Relaxed structures from a DFT study of these cases:
- solid Ru(C5Me5)2; molecular crystal, 2 formula units per primitive cell, hypothetical packing copied from the Fe analogue
- gaseous Ru(C5Me5)2; 2 formula units per primitive cell, hypothetical packing copied from the Fe analogue

They can include metastable forms, forms that only their symmetry keeps from distorting, and reference structures, such as a clean host or a free molecule. Many lattices were held, and may come from another functional.

The crystal (RuC20H30), relaxed in rev-vdW-DF2 with the lattice free:
{"group": "Cmce", "cell": {"a": 15.078, "b": 11.521, "c": 10.164}, "sites": [["C", "8f", 0, 0.1834, 0.5527], ["C", "8f", 0, 0.2205, 0.9535], ["C", "16g", 0.0479, 0.0385, 0.6977], ["C", "16g", 0.0775, 0.1282, 0.6086], ["C", "16g", 0.1065, 0.0381, 0.221], ["C", "16g", 0.1717, 0.1609, 0.5821], ["H", "8f", 0, 0.1337, 0.9998], ["H", "16g", 0.0587, 0.225, 0.8891], ["H", "16g", 0.0756, 0.1233, 0.2036], ["H", "16g", 0.1209, 0.001, 0.8763], ["H", "16g", 0.1706, 0.0532, 0.2704], ["H", "16g", 0.1791, 0.198, 0.4829], ["H", "16g", 0.1958, 0.2267, 0.653], ["H", "16g", 0.2164, 0.0855, 0.5891], ["Ru", "4b", 0, 0, 0.5]]}

A free molecule (20 C, 30 H and 1 Ru atoms), relaxed in rev-vdW-DF2:
51
pbc="F F F"
H 1.314 -1.628 -2.876
H 0.4 -3.152 -2.816
H -0.444 -1.62 -3.134
H 2.934 -1.537 -1.295
H 3.232 -1.412 0.452
H 2.984 -3.006 -0.296
H -3.238 -1.382 -0.501
H -2.799 -2.98 -1.147
H -2.45 -1.512 -2.087
H 1.382 -2.743 2.932
H 2.228 -1.247 2.476
H 0.655 -1.162 3.296
H -2.857 -1.224 1.727
H -1.587 -1.152 2.967
H -2.193 -2.727 2.406
H -1.382 2.743 -2.932
H -0.655 1.162 -3.296
H -2.228 1.247 -2.476
H 2.857 1.224 -1.727
H 2.193 2.727 -2.406
H 1.587 1.152 -2.967
H -2.934 1.537 1.295
H -2.984 3.006 0.296
H -3.232 1.412 -0.452
H 3.238 1.382 0.501
H 2.799 2.98 1.147
H 2.45 1.512 2.087
H -1.314 1.628 2.876
H -0.4 3.152 2.816
H 0.444 1.62 3.134
C 0.365 -2.081 -2.548
C 2.655 -1.951 -0.315
C -2.469 -1.928 -1.069
C 1.235 -1.718 2.545
C -1.931 -1.704 2.079
C -1.235 1.718 -2.545
C 1.931 1.704 -2.079
C -2.655 1.951 0.315
C 2.469 1.928 1.069
C -0.365 2.081 2.548
C 0.15 -1.895 -1.078
C 1.182 -1.836 -0.071
C -1.128 -1.826 -0.411
C 0.542 -1.731 1.218
C -0.886 -1.725 1.008
C -0.542 1.731 -1.218
C 0.886 1.725 -1.008
C -1.182 1.836 0.071
C 1.128 1.826 0.411
C -0.15 1.895 1.078
Ru 0 0 0

A free molecule (20 C, 30 H and 1 Ru atoms), relaxed in rev-vdW-DF2:
51
pbc="F F F"
H 1.823 -2.751 -1.332
H 2.245 -2.098 -2.931
H 2.939 -1.377 -1.46
H -2.022 -2.692 -1.154
H -1.237 -3.021 -2.716
H -0.367 -3.332 -1.196
H 2.093 2.374 -1.629
H 2.434 1.5 -3.139
H 3.058 0.885 -1.592
H -3.2 0.006 -2.792
H -3.256 -0.788 -1.202
H -3.163 0.981 -1.305
H -0.023 3.191 -1.575
H -1.736 2.738 -1.469
H -0.931 2.8 -3.054
H 2.709 1.825 2.713
H 3.189 1.039 1.191
H 2.223 2.528 1.154
H 1.954 -2.597 1.451
H 2.52 -1.773 2.922
H 3.07 -1.223 1.322
H 0.107 3.346 1.208
H -1.605 2.892 1.314
H -0.655 3.125 2.799
H -0.236 -3.177 1.586
H -0.962 -2.696 3.137
H -1.891 -2.538 1.629
H -3.032 1.135 1.478
H -2.925 0.332 3.061
H -3.125 -0.634 1.581
C 2.025 -1.821 -1.884
C -1.063 -2.639 -1.693
C 2.193 1.37 -2.069
C -2.804 0.045 -1.76
C -0.792 2.523 -1.992
C 2.369 1.578 1.69
C 2.201 -1.612 1.876
C -0.615 2.732 1.767
C -0.887 -2.431 2.066
C -2.627 0.254 1.999
C 0.869 -0.874 -1.803
C -0.525 -1.244 -1.717
C 0.944 0.565 -1.887
C -1.31 -0.032 -1.747
C -0.402 1.085 -1.852
C 1.114 0.765 1.716
C 1.038 -0.674 1.8
C -0.233 1.286 1.75
C -0.355 -1.044 1.886
C -1.141 0.168 1.855
Ru 0 0 0
